Relaxed structures: MgS/ZnSe0.75Te0.25 on GaAs(001)

Each layer is strained to the substrate's lattice, and an alloy is one quasirandom cell.

A superlattice of the two layers (Mg24S24Se18Te6Zn24), relaxed in r2SCAN:
96
Lattice="7.9917 0 0 0 7.9917 0 0 0 34.5631" pbc="T T T"
Mg 7.989 3.991 0.633
Mg 0.014 0.007 0.669
Mg 3.98 0.113 0.794
Mg 3.997 3.886 0.757
S 6.024 0.025 2.124
S 1.966 3.978 2.112
S 6.025 3.978 2.112
S 1.964 0.025 2.153
Mg 1.993 5.987 3.515
Mg 6 5.995 3.507
Mg 1.971 2.013 3.561
Mg 6.021 2.005 3.552
S 3.999 2.006 4.927
S 3.999 5.996 4.913
S 7.99 5.996 4.929
S 7.99 2.006 4.979
Mg 3.997 0.002 6.33
Mg 3.998 4.005 6.334
Mg 0.001 4.015 6.357
Mg 0.002 7.984 6.352
S 2.005 0.002 7.747
S 5.989 0.002 7.746
S 2.005 4.005 7.747
S 5.989 4.005 7.745
Mg 5.995 2.006 9.148
Mg 2.001 2.005 9.153
Mg 2.002 5.999 9.158
Mg 5.994 5.998 9.153
S 0 2.008 10.555
S 4.001 2.008 10.555
S 0 5.994 10.556
S 4.001 5.994 10.556
Mg 4.009 0.003 11.951
Mg 7.985 0.005 11.957
Mg 0.001 4.001 11.975
Mg 4.001 4.003 11.97
S 2.005 7.99 13.333
S 2.005 4.004 13.376
S 5.994 4.004 13.383
S 5.993 7.99 13.369
Mg 2.016 1.979 14.747
Mg 5.985 1.996 14.776
Mg 2.005 6.018 14.766
Mg 5.995 6.001 14.795
S 0.018 1.969 16.13
S 3.987 1.975 16.179
S 0.018 6.017 16.175
S 3.986 6.018 16.19
Zn 0.076 3.97 17.373
Zn 3.929 3.995 17.423
Zn 0.001 0.022 17.473
Zn 4.007 0.003 17.509
Se 1.985 0.017 18.898
Se 6.018 0.023 18.938
Se 1.982 3.962 18.887
Te 6.019 3.973 18.942
Zn 1.913 5.981 20.257
Zn 1.998 1.989 20.36
Zn 6.088 6.083 20.421
Zn 6.008 1.91 20.509
Se 0.059 1.973 21.867
Se 3.949 1.981 21.858
Se 0.06 5.991 21.858
Te 3.945 6.005 21.854
Zn 0.087 3.979 23.294
Zn 0.096 7.974 23.301
Zn 3.891 0.086 23.39
Zn 3.906 3.906 23.364
Se 1.971 0.004 24.862
Te 6.009 0.008 24.864
Se 1.979 3.978 24.862
Te 6.008 3.977 24.867
Zn 1.982 1.98 26.295
Zn 1.99 6 26.288
Zn 6 1.992 26.512
Zn 5.982 5.99 26.484
Se 0.06 1.976 27.808
Se 3.93 1.974 27.81
Se 0.05 6.009 27.808
Se 3.928 6.013 27.81
Zn 0.097 3.981 29.18
Zn 3.876 3.995 29.191
Zn 0.024 0.01 29.256
Zn 3.966 7.99 29.285
Se 1.98 0.014 30.721
Se 6.005 0.018 30.673
Se 1.977 3.976 30.723
Te 5.993 3.98 30.678
Zn 1.915 5.994 32.107
Zn 5.994 1.91 32.235
Zn 1.993 1.991 32.181
Zn 6.077 6.086 32.168
Se 0.012 1.98 33.639
Se 3.98 1.98 33.642
Se 0.015 6.013 33.646
Te 3.978 6.012 33.66
